Relaxed point defects in ZnTiCs2S4 (Fddd)

Each is one defect in a periodic cell, named by the atoms that it adds and removes. Nearby atoms may have rearranged, and its site needn't be the most stable one. Unless it was free, the lattice is the bulk crystal's, which may come from another functional.

S in place of one Cs atom (Cs11S25Ti6Zn6, charge -1), relaxed in r2SCAN:
48
Lattice="-8.5785 7.0809 0 -8.5785 -7.0809 0 0 7.0809 12.3998" pbc="T T T"
S -14.055 1.561 0.744
Cs -9.255 5.445 0.963
Cs -6.523 -1.89 1.081
Cs -12.186 -1.729 1.163
S -3.496 0.529 1.747
S -9.223 0.599 1.741
S -9.397 -3.944 1.907
S -6.449 3.152 1.895
S -15.151 0.303 1.973
S -11.928 3.497 2.158
Ti -13.45 1.97 2.947
Zn -4.982 1.748 3.047
Ti -7.801 1.751 3.077
Ti -2.159 1.761 3.098
Zn -16.497 1.855 3.139
Zn -10.608 1.866 3.144
S -12.187 0.485 4.143
S -6.435 0.329 4.188
S -14.933 3.139 4.242
S -9.33 7.498 4.294
S -3.545 2.954 4.433
S -9.074 2.901 4.546
Cs -9.379 -1.719 4.801
Cs -6.337 5.298 4.93
Cs -12.155 5.418 5.063
Cs -7.99 8.817 7.351
Cs -10.638 1.729 7.602
Cs -5.352 1.746 7.582
S -7.889 -0.71 7.824
S -2.376 3.967 7.875
S -8.068 4.227 7.885
S -13.663 3.86 8
S -5.052 6.7 7.985
S -10.852 6.721 8.135
Zn -0.836 5.194 9.139
Ti -15.131 5.134 9.176
Ti -3.691 5.302 9.155
Zn -6.559 5.393 9.222
Zn -12.273 5.243 9.284
Ti -9.415 5.387 9.288
S -5.077 4.03 10.408
S -2.268 6.53 10.408
S -7.972 10.902 10.375
S -10.735 4.015 10.517
S -13.851 6.451 10.481
S -8.014 6.681 10.519
Cs -5.059 8.828 11.115
Cs -10.908 8.886 11.136

S in place of one Cs atom (Cs11S25Ti6Zn6, charge -3), loosely relaxed in r2SCAN:
48
Lattice="-8.5785 7.0809 0 -8.5785 -7.0809 0 0 7.0809 12.3998" pbc="T T T"
Cs -6.673 -2.077 0.921
Cs -9.053 5.902 0.874
Cs -12.109 -1.801 1.396
S -9.281 0.478 1.847
S -9.424 -4.078 1.941
S -3.539 0.408 1.908
S -6.475 3.053 1.865
S -12.19 3.171 1.921
S -14.89 0.554 1.96
Zn -5.035 1.705 3.12
Zn -10.719 1.827 3.12
Ti -7.87 1.753 3.102
Ti -2.184 1.689 3.201
Zn -16.448 1.783 3.193
Ti -13.569 1.883 3.186
S -6.537 0.417 4.346
S -12.195 0.591 4.447
S -9.2 3.033 4.404
S -15.005 3.191 4.366
S -3.587 2.962 4.452
S -9.325 7.538 4.454
Cs -9.514 -1.779 4.811
Cs -6.408 5.332 4.829
Cs -12.127 5.218 5.254
Cs -7.713 9.181 7.528
S -7.928 -1.216 7.621
S -7.992 4.363 7.74
S -4.895 6.61 7.834
Cs -5.365 1.49 7.855
Cs -10.008 1.589 8.02
S -2.363 3.714 8.005
S -10.729 6.804 8.194
S -13.654 4.264 8.292
Ti -3.704 5.151 9.119
Zn -6.461 5.451 9.095
Zn -0.847 5.095 9.204
Ti -9.24 5.509 9.253
Zn -12.064 5.294 9.516
Ti -15.305 5.691 9.708
S -5.178 3.969 10.354
S -7.791 6.834 10.423
S -7.733 0.465 10.46
S -2.421 6.362 10.466
S -10.348 4.085 10.596
S -7.951 11.034 10.665
S -13.36 6.43 10.964
Cs -4.94 9.064 10.981
Cs -10.837 8.906 11.192

S in place of one Cs atom (Cs11S25Ti6Zn6, charge -2, atomic moments summing to 0.6 μB), loosely relaxed in r2SCAN:
48
Lattice="-8.5785 7.0809 0 -8.5785 -7.0809 0 0 7.0809 12.3998" pbc="T T T"
Cs -8.769 6.06 0.598
Cs -6.512 -1.969 1.097
Cs -11.945 -1.817 1.607
S -3.443 0.419 1.817
S -9.276 -4.108 1.94
S -9.257 0.532 1.853
S -6.422 3.084 1.904
S -14.741 0.558 2.048
S -12.125 3.218 2.097
Ti -7.797 1.737 3.111
Zn -4.948 1.688 3.06
Ti -2.084 1.653 3.147
Zn -16.348 1.763 3.248
Zn -10.635 1.833 3.232
Ti -13.477 1.883 3.337
S -6.43 0.33 4.247
S -3.486 2.905 4.422
S -9.263 7.451 4.396
S -9.067 2.976 4.511
S -14.953 3.124 4.534
S -12.088 0.568 4.564
Cs -9.369 -1.814 4.798
Cs -6.349 5.333 4.876
Cs -12.081 5.345 5.168
Cs -5.507 1.822 7.501
Cs -8.009 8.916 7.481
S -7.973 -0.877 7.659
Cs -10.489 1.778 7.683
S -2.52 3.967 7.83
S -8.123 4.479 7.795
S -5.096 6.797 7.953
S -13.69 4.097 8.141
S -11.002 6.809 8.413
Zn -0.93 5.195 9.033
Ti -3.772 5.356 9.108
Zn -6.593 5.526 9.212
Ti -15.238 5.34 9.411
Ti -9.412 5.488 9.363
Zn -12.22 5.157 9.569
S -6.768 0.399 10.35
S -2.335 6.571 10.329
S -5.162 4.111 10.384
S -8.14 10.934 10.364
S -10.495 3.928 10.566
S -7.998 6.772 10.596
Cs -5.063 8.997 11.115
S -13.67 5.647 11.269
Cs -11.115 8.93 11.264

S in place of one Zn atom (Cs12S25Ti6Zn5, charge +2), loosely relaxed in r2SCAN:
48
Lattice="-8.5785 7.0809 0 -8.5785 -7.0809 0 0 7.0809 12.3998" pbc="T T T"
Cs -12.162 -1.77 1.145
Cs -6.414 -1.664 1.124
Cs -9.308 5.218 1.127
S -9.241 0.468 1.846
S -14.962 0.585 1.842
S -6.493 3.077 1.843
S -9.296 -4.132 1.885
S -3.561 0.453 1.867
S -12.161 3.115 1.883
S -16.449 1.748 3.079
Ti -13.434 1.772 3.089
Zn -10.653 1.776 3.11
Ti -7.863 1.769 3.101
Zn -5.076 1.773 3.104
Ti -2.3 1.776 3.105
S -12.174 0.459 4.341
S -15.049 2.932 4.295
S -3.565 3.102 4.337
S -9.31 7.674 4.325
S -6.492 0.458 4.354
S -9.229 3.077 4.364
Cs -9.327 -1.665 5.074
Cs -6.411 5.218 5.071
Cs -12.154 5.309 5.057
Cs -10.718 1.781 7.532
Cs -5.012 1.761 7.528
Cs -7.868 8.851 7.645
S -13.636 4.015 8.029
S -2.203 4.008 8.044
S -10.67 6.606 8.032
S -4.949 6.615 8.044
S -7.811 -0.464 8.059
S -7.919 4.007 8.059
Ti -15.015 5.308 9.297
Zn -12.152 5.309 9.299
Ti -9.291 5.313 9.301
Zn -6.425 5.312 9.3
Ti -3.577 5.311 9.3
Zn -0.725 5.31 9.3
S -7.918 6.619 10.541
S -7.811 11.084 10.539
S -10.667 4.017 10.57
S -4.951 4.008 10.557
S -13.639 6.604 10.564
S -2.202 6.612 10.556
Cs -7.862 1.769 10.953
Cs -10.723 8.843 11.076
Cs -5.01 8.861 11.07

S in place of one Zn atom (Cs12S25Ti6Zn5, charge +1, atomic moments summing to 0.6 μB), loosely relaxed in r2SCAN:
48
Lattice="-8.5785 7.0809 0 -8.5785 -7.0809 0 0 7.0809 12.3998" pbc="T T T"
Cs -12.182 -1.775 1.046
Cs -6.549 -1.694 1.136
Cs -9.221 5.303 1.19
S -9.587 -3.938 1.532
S -14.864 0.222 1.841
S -9.344 0.483 1.842
S -6.504 2.945 1.784
S -3.467 0.344 1.967
S -12.418 3.05 1.954
Ti -2.18 1.934 2.923
Ti -13.656 1.576 3.131
Ti -7.919 1.747 3.076
Zn -5.045 1.678 3.107
Zn -10.79 1.815 3.097
S -16.136 2.49 3.607
S -3.579 3.128 4.231
S -12.181 0.36 4.31
S -6.56 0.427 4.347
S -9.284 3.118 4.293
S -8.938 8.177 4.269
Cs -12.202 5.312 4.943
Cs -9.408 -1.754 5.002
S -14.678 2.643 5.035
Cs -6.408 5.229 4.997
Cs -10.684 1.754 7.472
Cs -5.015 1.778 7.451
Cs -7.964 8.836 7.814
S -10.649 6.562 7.93
S -7.832 -0.493 8.009
S -13.651 3.974 8.001
S -7.879 3.971 8.032
S -2.214 3.984 8.082
S -4.942 6.622 8.056
Ti -15.011 5.311 9.246
Zn -12.145 5.294 9.196
Ti -9.293 5.272 9.229
Zn -6.431 5.309 9.288
Ti -3.578 5.314 9.317
Zn -0.719 5.306 9.305
S -10.685 3.964 10.439
S -13.604 6.638 10.428
S -7.961 6.579 10.526
S -4.963 4.028 10.573
S -2.187 6.609 10.558
S -7.78 11.124 10.561
Cs -7.834 1.741 11.114
Cs -4.936 8.84 11.123
Cs -10.785 8.854 11.156

S in place of one Ti atom (Cs12S25Ti5Zn6, charge +2), relaxed in r2SCAN:
48
Lattice="-8.5785 7.0809 0 -8.5785 -7.0809 0 0 7.0809 12.3998" pbc="T T T"
Cs -6.379 -1.871 1.138
Cs -9.353 5.412 1.14
Cs -12.156 -1.768 1.155
S -3.549 0.486 1.822
S -12.176 3.064 1.834
S -9.35 -3.991 1.872
S -14.951 0.458 1.866
S -9.05 0.614 1.968
S -6.683 2.927 1.962
Zn -16.439 1.772 3.1
Ti -13.598 1.772 3.102
Zn -10.839 1.77 3.104
S -7.865 1.771 3.096
Zn -4.889 1.776 3.089
Ti -2.131 1.774 3.098
S -6.68 0.611 4.221
S -9.048 2.916 4.24
S -14.952 3.086 4.335
S -9.354 7.539 4.329
S -12.179 0.478 4.371
S -3.556 3.062 4.369
Cs -12.153 5.31 5.046
Cs -9.353 -1.87 5.062
Cs -6.382 5.413 5.059
Cs -7.866 8.852 7.493
Cs -10.732 1.738 7.598
Cs -4.999 1.803 7.598
S -7.806 -0.476 8.034
S -13.633 4.01 8.046
S -7.931 4.017 8.031
S -10.675 6.616 8.047
S -2.201 4 8.06
S -4.957 6.622 8.06
Ti -15.007 5.313 9.3
Zn -12.154 5.312 9.3
Ti -9.303 5.311 9.3
Zn -6.447 5.31 9.299
Ti -3.581 5.309 9.3
Zn -0.712 5.31 9.3
S -4.958 3.997 10.538
S -2.202 6.62 10.539
S -10.675 4.007 10.553
S -13.632 6.615 10.554
S -7.929 6.605 10.568
S -7.803 11.098 10.566
Cs -5 8.819 11
Cs -10.732 8.885 11.002
Cs -7.867 1.77 11.108

S in place of one Ti atom (Cs12S25Ti5Zn6, charge -2), loosely relaxed in r2SCAN:
48
Lattice="-8.5785 7.0809 0 -8.5785 -7.0809 0 0 7.0809 12.3998" pbc="T T T"
Cs -6.364 -1.716 1.262
Cs -12.058 -1.635 1.318
Cs -9.157 4.921 1.446
S -6.095 3.318 1.555
S -12.248 2.864 1.665
S -9.327 -3.938 1.844
S -15.044 0.428 1.806
S -3.357 0.412 1.76
S -9.071 0.661 2.375
Zn -5.014 1.842 2.786
Ti -13.619 1.701 3.028
Ti -2.096 1.742 3.066
Zn -16.432 1.814 3.062
Zn -10.789 1.989 3.338
S -6.216 0.277 4.111
S -8.021 1.309 4.089
S -14.924 3.127 4.249
S -12.322 0.418 4.34
S -9.269 7.572 4.341
S -3.491 2.942 4.351
S -9.876 3.556 4.624
Cs -6.653 4.891 4.647
Cs -9.311 -1.804 4.898
Cs -12.261 5.586 4.994
Cs -10.771 1.781 7.348
Cs -7.743 8.808 7.32
Cs -5.039 1.779 7.372
S -7.838 -0.442 8.009
S -2.207 3.983 8.015
S -13.626 4.071 8.017
S -4.967 6.565 8.013
S -7.945 4.018 8.077
S -10.649 6.701 8.098
Zn -0.728 5.305 9.247
Ti -15.026 5.348 9.259
Ti -9.294 5.344 9.317
Zn -6.44 5.301 9.301
Ti -3.587 5.284 9.271
Zn -12.159 5.372 9.288
S -4.962 3.965 10.512
S -2.212 6.55 10.544
S -13.663 6.673 10.507
S -7.809 11.091 10.47
S -10.693 4.07 10.559
S -7.899 6.62 10.579
Cs -10.661 8.888 11.115
Cs -7.98 1.72 11.21
Cs -4.955 8.903 11.168

S in place of one Ti atom (Cs12S25Ti5Zn6, charge -4), loosely relaxed in r2SCAN:
48
Lattice="-8.5785 7.0809 0 -8.5785 -7.0809 0 0 7.0809 12.3998" pbc="T T T"
Cs -12.266 -1.78 1.377
Cs -6.721 -1.299 1.409
Cs -9.194 4.828 1.394
S -6.245 3.042 1.569
S -9.672 0.339 1.693
S -12.421 3.053 1.736
S -9.417 -4.066 1.755
S -15.086 0.42 1.812
S -3.481 0.357 1.85
Zn -5.189 1.73 3.009
Ti -13.689 1.784 3.042
Ti -2.19 1.72 3.073
Zn -16.525 1.754 3.051
Zn -10.568 1.804 3.117
S -3.523 3.032 4.311
S -15.105 3.134 4.261
S -12.392 0.531 4.364
S -9.368 7.557 4.373
S -9.842 3.456 4.461
S -6.132 0.254 4.555
Cs -6.738 4.887 4.569
Cs -9.247 -1.471 4.651
Cs -12.303 5.332 4.858
S -7.736 1.615 4.984
Cs -10.51 1.758 7.216
Cs -5.104 1.844 7.307
Cs -7.763 8.834 7.284
S -13.543 3.976 8.043
S -2.166 4.032 7.997
S -7.85 4.096 8.033
S -7.754 -0.514 8.065
S -10.637 6.671 8.059
S -4.849 6.659 8.081
Ti -14.958 5.253 9.281
Zn -12.091 5.318 9.28
Ti -3.509 5.308 9.305
Zn -0.654 5.25 9.282
Ti -9.227 5.378 9.281
Zn -6.365 5.369 9.294
S -4.921 4.03 10.538
S -10.575 4.05 10.533
S -13.606 6.57 10.548
S -7.845 6.708 10.497
S -7.754 10.974 10.462
S -2.097 6.513 10.611
Cs -7.804 1.763 11.215
Cs -4.831 8.885 11.236
Cs -10.73 8.793 11.275

S in place of one Ti atom (Cs12S25Ti5Zn6, charge +1, atomic moments summing to 0.6 μB), relaxed in r2SCAN:
48
Lattice="-8.5785 7.0809 0 -8.5785 -7.0809 0 0 7.0809 12.3998" pbc="T T T"
Cs -12.154 -1.769 1.209
Cs -6.408 -1.802 1.199
Cs -9.321 5.343 1.201
S -3.513 0.484 1.827
S -12.214 3.067 1.836
S -9.337 -3.993 1.861
S -14.963 0.459 1.853
S -9.164 0.542 1.934
S -6.575 3.003 1.935
Zn -16.438 1.771 3.099
Ti -13.606 1.771 3.101
Zn -10.819 1.771 3.103
S -7.867 1.769 3.1
Zn -4.917 1.77 3.095
Ti -2.122 1.773 3.098
S -6.569 0.533 4.258
S -9.163 2.999 4.269
S -14.963 3.083 4.347
S -9.34 7.539 4.338
S -12.216 0.474 4.367
S -3.518 3.061 4.365
Cs -9.321 -1.801 5
Cs -12.153 5.312 4.99
Cs -6.41 5.344 4.999
Cs -10.726 1.746 7.536
Cs -5.005 1.795 7.534
Cs -7.866 8.852 7.472
S -7.807 -0.472 8.045
S -13.634 4.011 8.046
S -7.926 4.013 8.041
S -10.674 6.615 8.048
S -2.201 4.008 8.053
S -4.956 6.615 8.052
Ti -15.008 5.312 9.3
Zn -12.153 5.312 9.3
Ti -9.3 5.311 9.3
Zn -6.442 5.311 9.299
Ti -3.58 5.311 9.3
Zn -0.715 5.311 9.3
S -4.956 4.006 10.546
S -2.202 6.613 10.547
S -10.674 4.007 10.551
S -13.634 6.613 10.554
S -7.925 6.609 10.558
S -7.806 11.094 10.555
Cs -7.867 1.771 11.128
Cs -5.005 8.827 11.062
Cs -10.726 8.877 11.064

S in place of one Ti atom (Cs12S25Ti5Zn6, charge -1, atomic moments summing to 0.6 μB), loosely relaxed in r2SCAN:
48
Lattice="-8.5785 7.0809 0 -8.5785 -7.0809 0 0 7.0809 12.3998" pbc="T T T"
Cs -12.133 -1.686 1.253
Cs -6.349 -1.717 1.257
Cs -9.17 5.06 1.351
S -6.241 3.315 1.568
S -12.198 2.916 1.692
S -9.362 -3.975 1.839
S -3.447 0.417 1.809
S -15.02 0.452 1.807
S -8.986 0.637 2.426
Zn -5.037 1.943 2.768
Ti -13.6 1.727 3.022
Ti -2.135 1.737 3.077
Zn -16.442 1.81 3.064
Zn -10.773 1.988 3.297
S -6.215 0.396 4.2
S -8.129 1.079 4.238
S -14.92 3.129 4.243
S -12.271 0.456 4.328
S -3.537 2.976 4.332
S -9.296 7.584 4.355
S -9.609 3.446 4.547
Cs -6.525 5.078 4.679
Cs -9.393 -1.987 4.961
Cs -12.179 5.455 4.976
Cs -10.769 1.781 7.411
Cs -5.029 1.806 7.433
Cs -7.744 8.8 7.371
S -7.838 -0.458 7.964
S -2.223 3.975 8.033
S -13.618 4.06 7.994
S -4.966 6.568 8.003
S -7.933 4.025 8.066
S -10.65 6.673 8.067
Ti -15.026 5.341 9.228
Zn -0.727 5.314 9.229
Ti -9.297 5.335 9.31
Zn -6.442 5.314 9.306
Ti -3.589 5.301 9.278
Zn -12.159 5.361 9.277
S -7.812 11.095 10.449
S -4.96 3.998 10.538
S -10.697 4.055 10.548
S -2.2 6.578 10.525
S -13.669 6.662 10.488
S -7.916 6.62 10.581
Cs -10.694 8.895 11.049
Cs -7.953 1.737 11.172
Cs -4.986 8.907 11.163

S in place of one Ti atom (Cs12S25Ti5Zn6, charge -3, atomic moments summing to 0.6 μB), loosely relaxed in r2SCAN:
48
Lattice="-8.5785 7.0809 0 -8.5785 -7.0809 0 0 7.0809 12.3998" pbc="T T T"
Cs -12.239 -1.776 1.302
Cs -6.723 -1.38 1.344
Cs -9.162 4.891 1.332
S -6.273 3.158 1.602
S -9.611 0.28 1.716
S -9.445 -4.1 1.766
S -15.048 0.464 1.82
S -12.346 3.099 1.825
S -3.541 0.334 1.91
Zn -10.675 1.718 3.027
Zn -5.154 1.829 2.957
Ti -2.199 1.693 3.097
Zn -16.527 1.758 3.059
Ti -13.687 1.816 3.076
S -3.516 3.025 4.335
S -15.113 3.167 4.265
S -6.287 0.369 4.414
S -12.399 0.547 4.393
S -9.62 3.235 4.397
S -9.358 7.511 4.359
Cs -6.594 5.027 4.612
Cs -9.318 -1.521 4.696
Cs -12.231 5.286 4.852
S -7.772 1.693 5.16
Cs -7.785 8.841 7.313
Cs -10.62 1.735 7.354
Cs -4.998 1.81 7.375
S -13.554 3.999 8.007
S -2.171 4.032 7.993
S -7.853 4.081 8.014
S -10.646 6.644 8.022
S -7.764 -0.503 8.061
S -4.859 6.652 8.068
Ti -14.965 5.259 9.268
Zn -12.097 5.314 9.274
Ti -3.516 5.307 9.304
Zn -0.667 5.257 9.282
Ti -9.234 5.363 9.257
Zn -6.368 5.359 9.28
S -10.583 4.032 10.507
S -4.926 4.017 10.531
S -13.61 6.576 10.53
S -7.859 6.691 10.475
S -7.759 10.986 10.454
S -2.111 6.529 10.606
Cs -7.815 1.762 11.19
Cs -4.861 8.886 11.245
Cs -10.73 8.781 11.267

Cs in place of one S atom (Cs13S23Ti6Zn6, charge +1), relaxed in r2SCAN:
48
Lattice="-8.5785 7.0809 0 -8.5785 -7.0809 0 0 7.0809 12.3998" pbc="T T T"
Cs -12.151 -1.986 1.141
Cs -6.426 -1.621 1.102
Cs -9.22 5.278 1.157
S -14.87 0.243 1.521
S -6.49 2.921 1.798
S -3.263 0.591 1.852
S -12.256 3.3 1.893
S -9.41 0.47 1.953
S -9.162 -3.738 2.09
Ti -13.592 1.627 2.684
Zn -16.154 1.871 2.997
Ti -7.872 1.678 3.097
Zn -4.918 1.717 3.061
Zn -10.809 1.935 3.182
Ti -1.98 1.926 3.188
S -6.416 0.37 4.279
S -9.159 3.011 4.419
S -3.545 3.038 4.42
S -9.055 7.812 4.419
S -12.498 0.878 4.512
Cs -6.419 5.331 4.847
Cs -11.532 5.475 4.856
Cs -10.073 -1.412 5.068
Cs -15.157 4.258 5.231
Cs -5.1 1.733 7.468
Cs -10.689 1.763 7.561
Cs -7.988 8.675 7.729
S -7.794 -0.732 7.908
S -7.945 4.004 8.016
S -4.941 6.541 7.999
S -2.238 3.864 8.075
S -10.731 6.558 8.092
S -13.616 3.801 8.152
Ti -15.033 5.164 9.314
Zn -12.175 5.229 9.332
Ti -3.585 5.245 9.278
Zn -0.729 5.174 9.267
Ti -9.32 5.254 9.309
Zn -6.45 5.286 9.271
S -13.695 6.533 10.507
S -7.949 6.571 10.543
S -2.166 6.561 10.471
S -10.67 3.93 10.559
S -4.986 4.003 10.554
S -7.845 10.979 10.568
Cs -4.963 8.731 11.146
Cs -7.881 1.767 11.158
Cs -10.865 8.793 11.237

Cs in place of one S atom (Cs13S23Ti6Zn6, charge +2, atomic moments summing to 0.7 μB), relaxed in r2SCAN:
48
Lattice="-8.5785 7.0809 0 -8.5785 -7.0809 0 0 7.0809 12.3998" pbc="T T T"
Cs -12.158 -1.967 1.114
Cs -6.39 -1.549 1.051
Cs -9.199 5.224 1.103
S -14.937 0.402 1.559
S -6.466 2.911 1.82
S -3.239 0.611 1.896
S -12.154 3.343 1.857
S -9.402 0.474 1.983
S -9.139 -3.759 2.079
Zn -16.443 1.563 2.737
Ti -13.457 1.718 2.674
Ti -7.839 1.664 3.127
Zn -4.916 1.717 3.093
Ti -2.011 1.949 3.237
Zn -10.718 1.976 3.204
S -6.387 0.338 4.294
S -3.541 3.071 4.447
S -12.492 1.011 4.549
S -9.104 3.014 4.464
S -9.074 7.778 4.455
Cs -6.409 5.295 4.937
Cs -11.572 5.43 4.936
Cs -10.132 -1.334 5.161
Cs -15.288 4.163 5.17
Cs -5.088 1.706 7.492
Cs -10.694 1.779 7.622
Cs -7.978 8.674 7.771
S -7.806 -0.722 7.907
S -7.949 4.007 8.014
S -4.934 6.538 8.006
S -13.617 3.844 8.091
S -2.237 3.853 8.075
S -10.727 6.576 8.111
Ti -15.034 5.169 9.294
Zn -12.179 5.233 9.33
Ti -3.587 5.227 9.283
Zn -0.732 5.167 9.267
Ti -9.321 5.255 9.314
Zn -6.448 5.277 9.273
S -4.991 3.975 10.547
S -13.703 6.517 10.528
S -2.171 6.535 10.488
S -7.945 6.567 10.545
S -7.83 10.965 10.543
S -10.679 3.929 10.558
Cs -7.886 1.744 10.997
Cs -4.955 8.755 11.105
Cs -10.821 8.786 11.173

Zn in place of one S atom (Cs12S23Ti6Zn7, charge +2), relaxed in r2SCAN:
48
Lattice="-8.5785 7.0809 0 -8.5785 -7.0809 0 0 7.0809 12.3998" pbc="T T T"
Cs -12.021 -1.858 1.082
Cs -6.327 -1.611 1.12
Cs -9.111 5.29 1.15
S -9.228 0.595 1.844
S -3.199 0.684 1.825
S -6.358 3.093 1.827
S -14.824 0.66 1.913
S -12.099 3.295 2.025
S -9.056 -3.742 2.072
Ti -7.718 1.774 3.078
Zn -4.843 1.809 3.058
Ti -13.383 1.854 3.117
Zn -16.305 1.857 3.181
Zn -10.547 1.936 3.195
Ti -1.964 1.988 3.193
S -6.309 0.378 4.196
S -9.005 3.067 4.449
S -3.457 3.18 4.373
S -12.131 0.67 4.485
S -9.143 7.787 4.505
Cs -11.708 5.555 4.802
Cs -9.368 -1.582 4.962
Cs -6.326 5.324 5
Zn -14.263 3.024 5.386
Cs -5.159 1.736 7.379
Cs -10.764 1.654 7.547
S -13.89 3.893 7.514
Cs -8.185 8.644 7.745
S -8.02 -0.479 8.002
S -8.045 3.949 7.996
S -2.413 4.006 7.967
S -10.82 6.521 7.998
S -5.149 6.636 8.153
Ti -15.23 5.172 9.022
Zn -12.311 5.148 9.054
Ti -9.476 5.158 9.246
Zn -0.913 5.235 9.241
Zn -6.614 5.232 9.324
Ti -3.753 5.255 9.306
S -10.946 3.791 10.34
S -13.816 6.358 10.298
S -7.929 10.969 10.351
S -5.118 3.904 10.522
S -8.182 6.408 10.617
S -2.327 6.471 10.598
Cs -8.005 1.752 11.128
Cs -10.902 8.834 11.123
Cs -5.129 8.765 11.147

Zn in place of one S atom (Cs12S23Ti6Zn7, charge +1, atomic moments summing to 0.6 μB), relaxed in r2SCAN:
48
Lattice="-8.5785 7.0809 0 -8.5785 -7.0809 0 0 7.0809 12.3998" pbc="T T T"
Cs -6.305 -1.65 1.146
Cs -12.064 -1.778 1.195
Cs -9.089 5.337 1.209
S -9.173 0.592 1.799
S -3.203 0.683 1.778
S -6.343 3.105 1.839
S -14.835 0.602 1.853
S -12.099 3.269 2.003
S -9.038 -3.744 2.083
Ti -7.713 1.773 3.067
Zn -4.818 1.802 3.051
Zn -16.185 1.905 3.235
Ti -13.428 1.857 3.164
Zn -10.584 1.876 3.152
Ti -1.925 1.956 3.157
S -6.299 0.382 4.195
S -12.085 0.482 4.343
S -9.033 3.039 4.421
S -3.419 3.13 4.381
S -9.126 7.748 4.448
Cs -11.706 5.552 4.772
Cs -6.317 5.35 4.936
Cs -9.317 -1.618 4.952
Zn -14.175 3.059 5.378
Cs -10.813 1.665 7.444
Cs -5.181 1.737 7.382
S -13.901 3.929 7.609
Cs -8.201 8.67 7.677
S -8.037 -0.467 8.029
S -8.069 3.974 7.982
S -2.42 4.012 7.976
S -10.853 6.533 8.015
S -5.16 6.641 8.14
Zn -12.344 5.141 9.079
Ti -15.241 5.198 9.082
Ti -9.495 5.177 9.251
Zn -6.63 5.244 9.311
Zn -0.926 5.247 9.258
Ti -3.766 5.266 9.302
S -10.939 3.802 10.359
S -13.822 6.375 10.36
S -7.959 10.969 10.378
S -5.134 3.911 10.508
S -8.183 6.43 10.605
S -2.356 6.482 10.602
Cs -5.135 8.789 11.15
Cs -8.011 1.763 11.215
Cs -10.935 8.843 11.187

Zn in place of one S atom (Cs12S23Ti6Zn7, charge -1, atomic moments summing to 0.7 μB), relaxed in r2SCAN:
48
Lattice="-8.5785 7.0809 0 -8.5785 -7.0809 0 0 7.0809 12.3998" pbc="T T T"
Cs -12.162 -1.798 1.277
Cs -6.433 -1.749 1.305
Cs -9.277 5.324 1.281
S -14.988 0.269 1.694
S -3.47 0.512 1.807
S -6.507 3.024 1.806
S -12.204 3.138 1.828
S -9.292 0.476 1.864
S -9.245 -3.93 1.973
Ti -13.601 1.657 2.946
Zn -16.277 1.791 3.145
Zn -10.777 1.817 3.126
Ti -7.876 1.75 3.09
Zn -4.997 1.752 3.068
Ti -2.111 1.822 3.111
S -6.484 0.44 4.316
S -12.236 0.471 4.381
S -9.226 3.062 4.369
S -3.568 3.073 4.36
S -9.282 7.67 4.401
Zn -14.817 3.381 4.65
Cs -6.445 5.346 4.847
Cs -9.43 -1.695 4.947
Cs -11.924 5.428 4.91
Cs -10.774 1.789 7.409
Cs -5.046 1.756 7.421
Cs -7.905 8.848 7.506
S -7.831 -0.465 8.046
S -13.656 4.034 7.986
S -7.931 4.031 8.04
S -2.225 3.994 8.068
S -10.669 6.633 8.09
S -4.967 6.612 8.057
Ti -15.015 5.31 9.285
Zn -12.172 5.294 9.282
Ti -9.306 5.303 9.316
Zn -6.449 5.313 9.308
Ti -3.592 5.308 9.306
Zn -0.724 5.309 9.292
S -10.689 3.98 10.529
S -13.635 6.61 10.531
S -2.211 6.606 10.545
S -7.82 11.073 10.529
S -4.971 4.012 10.555
S -7.935 6.597 10.579
Cs -5.001 8.857 11.149
Cs -10.782 8.858 11.225
Cs -7.861 1.749 11.253

Zn in place of one Ti atom (Cs12S24Ti5Zn7, charge -2), relaxed in r2SCAN:
48
Lattice="-8.5785 7.0809 0 -8.5785 -7.0809 0 0 7.0809 12.3998" pbc="T T T"
Cs -12.155 -1.768 1.359
Cs -6.521 -1.55 1.397
Cs -9.211 5.091 1.397
S -9.308 -3.992 1.842
S -9.371 0.439 1.821
S -14.996 0.454 1.837
S -3.427 0.47 1.835
S -12.306 3.079 1.839
S -6.362 3.109 1.822
Zn -16.439 1.771 3.099
Ti -13.63 1.771 3.1
Zn -10.73 1.77 3.099
Zn -7.867 1.769 3.102
Zn -5.008 1.775 3.102
Ti -2.1 1.771 3.1
S -6.36 0.434 4.376
S -12.307 0.464 4.362
S -14.996 3.088 4.362
S -9.373 3.103 4.378
S -3.427 3.074 4.364
S -9.307 7.535 4.357
Cs -9.212 -1.551 4.801
Cs -6.523 5.094 4.801
Cs -12.155 5.312 4.839
Cs -5.017 1.743 7.338
Cs -10.719 1.799 7.34
Cs -7.866 8.852 7.404
S -13.638 4.022 8.039
S -2.201 4.023 8.033
S -10.67 6.604 8.043
S -4.952 6.604 8.036
S -7.819 -0.455 8.071
S -7.911 4.001 8.068
Ti -15.018 5.312 9.299
Zn -12.154 5.312 9.299
Ti -9.29 5.311 9.3
Zn -6.422 5.311 9.299
Ti -3.577 5.311 9.299
Zn -0.728 5.311 9.299
S -7.911 6.622 10.531
S -7.819 11.078 10.526
S -10.671 4.018 10.555
S -4.951 4.017 10.563
S -13.638 6.601 10.559
S -2.201 6.598 10.566
Cs -7.867 1.77 11.195
Cs -10.718 8.824 11.259
Cs -5.016 8.881 11.261
